Relaxed surfaces of CdZn4O5 (Cc)

Miller indices refer to the conventional cell with roughly a = 16.6 Å, b = 5.8 Å, c = 8.5 Å, beta = 141.4°. A slab's termination, or an adsorbate's site, needn't be the most stable one. Unless it was free, the lattice is the bulk crystal's, which may come from another functional.

A (010) slab (8 Cd, 40 O and 32 Zn atoms), relaxed in r2SCAN:
80
Lattice="8.5029 0 0 4.0691 10.342 0 0 0 24.0886" pbc="T T F"
O 5.635 1.694 7.246
O 2.907 3.39 7.213
O 8.604 5.648 7.225
O 6.335 7.884 7.341
Cd 4.325 0.08 7.405
O 12.228 9.92 7.477
Zn 7.547 4.181 7.616
Zn 5.215 6.439 7.629
Zn 1.647 2.14 7.717
Zn 11.131 8.465 7.749
Cd 10.519 5.158 7.991
Zn 4.581 3.072 8.066
O 5.754 4.671 8.093
Zn 7.968 7.209 8.119
Zn 7.175 1.069 8.174
O 9.311 8.65 8.247
Zn 5.38 9.291 8.227
O 3.429 6.803 8.265
O 2.453 0.538 8.361
O 8.415 2.629 8.353
O 6.599 0.516 10.045
O 4.246 2.647 10.079
O 7.651 6.829 10.096
O 5.005 8.614 10.105
Zn 3.015 1.094 10.2
O 10.12 4.678 10.213
Cd 6.258 5.148 10.239
Zn 3.66 7.19 10.244
Zn 9.549 9.238 10.167
Zn 8.918 3.138 10.266
Zn 5.868 2.034 11.028
Zn 9.254 6.228 11.041
Zn 6.67 8.244 11.042
O 7.865 9.815 10.963
Cd 12.532 10.322 11.017
O 1.372 1.654 11.123
Zn 3.28 4.066 11.052
O 10.507 7.795 11.129
O 7.233 3.458 11.171
O 4.41 5.692 11.228
O 2.982 3.458 12.917
O 8.662 5.692 12.861
O 5.624 1.654 12.965
Zn 7.532 4.066 13.037
Zn 5.003 6.228 13.048
O 6.256 7.795 12.959
Zn 10.921 8.244 13.047
Zn 1.617 2.034 13.061
O 12.116 9.815 13.125
Cd 8.281 10.322 13.072
Zn 4.667 3.138 13.823
Cd 10.51 5.148 13.849
Zn 7.911 7.19 13.844
Zn 7.266 1.094 13.889
O 5.869 4.678 13.875
Zn 5.298 9.238 13.922
O 2.348 0.516 14.043
O 8.498 2.647 14.01
O 3.399 6.829 13.992
O 9.256 8.614 13.983
O 6.704 0.538 15.727
O 4.163 2.629 15.735
O 7.68 6.803 15.824
O 5.059 8.65 15.842
Zn 2.923 1.069 15.914
Zn 9.632 9.291 15.861
Zn 8.833 3.072 16.022
O 10.006 4.671 15.996
Zn 3.717 7.209 15.97
Cd 6.267 5.158 16.097
Zn 6.88 8.465 16.34
Zn 5.899 2.14 16.372
Zn 3.296 4.181 16.473
Zn 9.466 6.439 16.459
O 7.977 9.92 16.611
Cd 0.073 0.08 16.683
O 10.587 7.884 16.748
O 1.384 1.694 16.843
O 7.159 3.39 16.876
O 4.352 5.648 16.864

A (51-2) slab (8 Cd, 40 O and 32 Zn atoms), relaxed in r2SCAN with the first 40 atoms held:
80
Lattice="6.25 0 0 2.47 14.0409 0 0 0 24.1652" pbc="T T F"
O 4.546 0.868 10.084
O 6.374 3.959 10.057
Zn 3.528 5.589 10.133
Zn 1.747 2.837 10.176
Zn 5.166 8.408 10.156
O 3.456 9.459 10.174
Cd 7.006 11.203 10.15
O 5.139 12.35 10.202
Zn 2.511 13.97 10.194
O 1.88 6.657 10.32
O 4.987 6.614 10.954
Zn 3.078 0.019 11.09
O 1.386 1.1 11.087
Cd 4.884 2.76 11.121
O 3.052 3.962 11.135
Zn 6.682 5.596 11.117
Zn 3.862 11.164 11.119
Zn 2.079 8.408 11.164
O 6.577 9.323 11.186
O 2.272 12.326 11.242
O 6.225 13.798 12.923
Zn 0.909 1.387 13
Zn 2.547 4.206 13.023
O 7.087 5.256 13.041
Cd 4.387 7.001 13.017
O 4.397 10.707 12.951
Zn 7.848 12.676 13.042
O 2.52 8.148 13.069
Zn 6.142 9.768 13.06
O 5.511 2.455 13.187
O 2.368 2.412 13.82
Zn 4.063 1.393 13.984
Zn 5.71 4.206 14.031
Zn 1.243 6.962 13.986
Zn 2.929 9.858 13.957
O 7.487 10.938 13.954
Cd 4.735 12.598 13.988
O 2.903 13.801 14.002
O 3.958 5.121 14.053
O 5.903 8.124 14.108
O 0.997 5.022 7.219
O 2.756 8.148 7.242
O 5.249 2.509 7.33
Cd 0.786 1.448 7.4
O 4.411 10.903 7.425
O 6.044 13.676 7.384
Zn 2.614 4.221 7.636
Zn 4.215 7.102 7.629
Zn 5.954 9.915 7.58
Zn 7.602 12.695 7.608
O 7.569 10.825 8.023
Zn 5.788 4.171 8.128
Cd 1.259 6.926 8.149
Zn 3.023 9.81 8.145
Zn 4.026 1.322 8.2
O 4.108 5.284 8.22
O 5.705 8.141 8.249
Zn 4.676 12.607 8.235
O 2.418 2.46 8.349
O 2.934 13.542 8.28
O 3.72 9.642 15.782
O 4.542 1.065 15.932
O 1.624 6.443 15.871
Cd 1.715 2.822 15.985
O 6.12 3.994 15.965
Zn 3.376 5.513 15.956
Zn 5.376 8.563 15.966
Zn 7.082 11.13 15.997
Zn 8.697 14.016 15.971
O 5.43 12.244 16.092
Zn 4.678 2.871 16.547
Zn 6.152 5.858 16.46
Zn 3.776 11.399 16.526
Zn 3.03 0.045 16.571
O 4.596 6.886 16.677
O 2.177 12.28 16.728
O 1.414 0.895 16.837
Cd 2.345 8.293 16.761
O 6.815 9.435 16.836
O 3.24 3.928 16.999

A (53-2) slab (14 Cd, 70 O and 56 Zn atoms), relaxed in r2SCAN with the first 60 atoms held:
140
Lattice="12.0815 0 0 -0.7956 12.5984 0 0 0 24.5982" pbc="T T F"
O 8.012 3.303 10.496
O 4.902 3.632 10.512
Zn 5.159 1.689 10.622
Zn 9.757 4.22 10.645
Zn 6.591 4.667 10.638
O 1.993 8.68 10.615
Cd 7.09 9.246 10.641
Zn 3.769 9.616 10.628
Zn 1.851 2.091 10.703
O 0.783 5.656 10.662
O 9.304 6.139 10.654
Zn 2.446 6.738 10.693
Cd 11.257 7.133 10.668
O 5.155 8.219 10.693
O 9.935 10.742 10.688
O 6.72 11.394 10.709
Zn -0.381 11.697 10.666
Zn 8.537 12.161 10.675
O 3.372 0.865 10.767
O 0.172 1.051 10.797
O 3.906 10.865 12.148
O 0.796 11.193 12.165
O 9.554 0.619 12.315
O 5.994 1.102 12.307
Zn 11.217 1.701 12.346
Cd 7.946 2.096 12.32
O 1.845 3.182 12.346
O 10.764 3.642 12.268
Cd 3.779 4.209 12.294
Zn 0.458 4.579 12.281
O 6.625 5.705 12.341
Zn 8.39 6.66 12.319
Zn 5.227 7.124 12.328
Zn 1.053 9.25 12.275
Zn 5.651 11.781 12.298
Zn 2.485 12.228 12.291
O 3.41 6.356 12.362
O 11.347 8.427 12.42
O 8.148 8.612 12.45
Zn 9.826 9.652 12.356
O 0.595 5.828 13.801
O 9.567 6.156 13.818
Zn 9.824 4.213 13.928
Zn 11.256 7.191 13.944
O 6.658 11.204 13.92
Cd -0.326 11.77 13.947
Zn 8.434 12.141 13.934
O 3.314 0.668 13.994
O 0.099 1.319 14.015
Zn 5.08 1.623 13.972
Zn 1.917 2.087 13.981
Zn 6.516 4.615 14.009
Zn 2.341 6.744 13.951
O 5.448 8.18 13.968
O 1.888 8.663 13.959
Zn 7.111 9.262 13.999
Cd 3.84 9.657 13.973
O 9.82 10.743 13.998
O 8.037 3.389 14.073
O 4.838 3.575 14.102
O 3.459 0.83 7.227
O 0.297 1.141 7.233
O 8.197 3.14 7.324
O 4.659 3.712 7.325
Cd 6.592 4.525 7.382
O 0.512 5.667 7.366
O 9.404 6.15 7.395
Cd 2.252 6.82 7.395
O 5.335 8.201 7.437
O 2.134 8.922 7.363
O 9.978 10.883 7.415
O 6.709 11.156 7.458
Zn 1.968 1.904 7.564
Zn 4.949 1.875 7.611
Zn 11.137 6.833 7.6
Zn 6.848 9.289 7.622
Zn 3.906 9.408 7.643
Zn -0.557 11.908 7.552
Zn 9.621 4.297 7.653
Zn 8.416 11.862 7.66
O 11.374 8.324 8.808
O 8.224 8.695 8.846
Cd 11.191 1.7 8.943
Zn 7.91 2.074 8.918
Zn 1.031 9.266 8.917
Zn 9.949 9.674 8.929
O 9.272 0.651 9.025
O 6.139 1.157 8.967
O 1.997 3.202 9.033
Zn 3.752 4.19 8.978
Zn 0.599 4.602 8.987
Zn 8.43 6.751 8.966
Zn 5.162 7.094 9.044
O 4.103 10.721 9.036
O 0.526 11.166 8.993
Zn 5.746 11.818 9.013
Cd 2.477 12.158 8.956
O 10.854 3.835 9.061
O 6.678 5.879 9.091
O 3.453 6.125 9.098
O 9.35 0.767 15.487
O 6.208 1.148 15.524
Zn 11.08 1.703 15.612
Zn 7.929 2.119 15.606
O 2.158 3.133 15.642
O 10.677 3.624 15.618
O 6.557 5.726 15.639
O 3.384 6.162 15.558
Zn 5.159 7.092 15.628
O 11.288 8.237 15.648
Zn 5.748 11.83 15.617
Zn 3.816 4.219 15.711
Cd 0.551 4.596 15.667
Cd 8.47 6.795 15.655
O 8.061 8.928 15.702
Zn 0.962 9.196 15.666
Zn 9.898 9.665 15.694
O 3.985 10.935 15.744
O 0.79 11.143 15.72
Zn 2.477 12.164 15.693
Zn 1.793 1.777 16.962
Zn 9.506 4.282 17.023
Zn 6.51 4.367 17.016
Zn 2.261 6.87 16.986
Zn 3.777 9.481 16.99
Zn 6.713 9.451 16.98
Zn -0.439 11.847 17.023
O 0.049 1.111 17.147
Zn 11.27 6.888 17.082
O 5.25 8.309 17.136
Cd 4.973 1.735 17.247
O 7.981 3.216 17.228
O 2.091 8.724 17.166
Cd 8.542 12.019 17.231
O 3.21 0.608 17.327
O 10.185 10.717 17.293
O 6.579 11.296 17.291
O 4.762 3.835 17.354
O 0.734 5.888 17.383
O 9.6 6.109 17.369

A (50-2) slab (14 Cd, 70 O and 56 Zn atoms), relaxed in r2SCAN with the first 60 atoms held:
140
Lattice="5.7217 0 0 0 26.5472 0 0 0 24.6199" pbc="T T F"
O 1.993 8.703 10.502
O 3.728 21.977 10.502
Zn 1.877 0.038 10.626
Cd 3.83 2.685 10.637
O 1.733 3.316 10.621
O 3.772 5.899 10.632
Zn 3.792 7.907 10.623
Zn 3.845 13.312 10.626
Cd 1.892 15.958 10.637
O 3.988 16.589 10.621
O 1.95 19.173 10.632
Zn 1.929 21.18 10.623
O 3.792 0.494 10.675
Zn 1.874 5.286 10.677
Zn 1.939 10.681 10.66
O 1.93 13.768 10.675
Zn 3.848 18.56 10.677
Zn 3.783 23.954 10.66
O 3.781 11.348 10.805
O 1.941 24.621 10.805
O 0.867 0.734 12.159
O 4.854 14.007 12.159
Zn 0.922 2.711 12.316
Zn 4.737 5.342 12.282
O 0.931 5.799 12.331
Cd 0.969 7.989 12.293
O 4.594 8.62 12.277
Zn 4.735 10.591 12.333
O 0.911 11.203 12.288
Zn 0.932 13.211 12.279
Zn 4.8 15.985 12.316
Zn 0.984 18.616 12.282
O 4.79 19.072 12.331
Cd 4.753 21.263 12.293
O 1.127 21.893 12.277
Zn 0.987 23.864 12.333
O 4.811 24.477 12.288
Zn 4.79 26.485 12.279
O 4.802 3.378 12.461
O 0.92 16.652 12.461
O 3.728 6.038 13.815
O 1.993 19.312 13.815
Cd 1.892 0.02 13.95
O 3.988 0.65 13.933
O 1.95 3.234 13.944
Zn 1.929 5.242 13.935
Zn 1.877 10.647 13.938
Cd 3.83 13.293 13.95
O 1.733 13.924 13.933
O 3.772 16.508 13.944
Zn 3.792 18.515 13.935
Zn 3.845 23.92 13.938
Zn 3.848 2.621 13.989
Zn 3.783 8.016 13.972
O 3.792 11.103 13.987
Zn 1.874 15.895 13.989
Zn 1.939 21.289 13.972
O 1.93 24.377 13.987
O 1.941 8.683 14.117
O 3.781 21.956 14.117
O 3.78 11.394 7.187
O 1.942 24.667 7.187
O 1.893 3.139 7.322
O 3.973 6.027 7.319
O 3.828 16.412 7.322
O 1.749 19.3 7.319
O 3.844 0.706 7.444
Cd 2.012 5.225 7.39
O 1.951 8.636 7.386
O 1.878 13.979 7.444
Cd 3.71 18.498 7.39
O 3.771 21.91 7.386
Zn 2.187 10.486 7.548
Zn 3.535 23.759 7.548
Zn 3.654 2.552 7.583
Zn 3.629 7.828 7.62
Zn 3.578 13.208 7.585
Zn 2.068 15.825 7.583
Zn 2.093 21.102 7.62
Zn 2.143 26.482 7.585
O 4.844 3.408 8.822
O 0.877 16.682 8.822
Zn 0.924 2.621 8.919
Zn 0.968 7.997 8.95
Zn 4.798 15.895 8.919
Zn 4.754 21.271 8.95
Zn 4.768 0.005 8.982
O 0.934 0.616 8.976
Zn 4.801 5.389 8.958
O 4.797 8.492 9.02
Cd 4.803 10.678 8.954
O 1.149 11.315 8.968
Zn 0.954 13.279 8.982
O 4.788 13.89 8.976
Zn 0.921 18.663 8.958
O 0.925 21.766 9.02
Cd 0.919 23.951 8.954
O 4.572 24.589 8.968
O 0.93 6.031 9.107
O 4.792 19.305 9.107
O 0.86 11.329 15.487
O 4.861 24.603 15.487
Zn 4.801 0.018 15.634
Zn 0.941 2.705 15.643
Cd 4.81 5.361 15.648
O 1.163 5.991 15.596
O 4.782 8.549 15.626
Zn 4.778 10.549 15.63
Zn 0.92 13.292 15.634
Zn 4.781 15.978 15.643
Cd 0.911 18.635 15.648
O 4.559 19.264 15.596
O 0.94 21.823 15.626
Zn 0.944 23.823 15.63
O 4.76 3.165 15.655
Zn 0.964 7.972 15.701
O 0.961 16.438 15.655
Zn 4.758 21.246 15.701
O 0.889 0.741 15.763
O 4.833 14.014 15.763
Zn 3.552 2.39 16.966
Zn 2.218 5.202 17.043
Zn 3.579 7.888 17.024
Zn 3.737 13.088 17.024
Zn 2.169 15.664 16.966
Zn 3.504 18.476 17.043
Zn 2.143 21.161 17.024
Zn 1.984 26.361 17.024
O 3.724 0.537 17.18
O 1.962 3.36 17.153
Cd 1.971 10.638 17.232
O 1.998 13.811 17.18
O 3.76 16.633 17.153
Cd 3.751 23.912 17.232
O 1.854 8.552 17.317
O 4.01 11.264 17.269
O 3.867 21.825 17.317
O 1.711 24.538 17.269
O 3.817 6.078 17.425
O 1.905 19.351 17.425
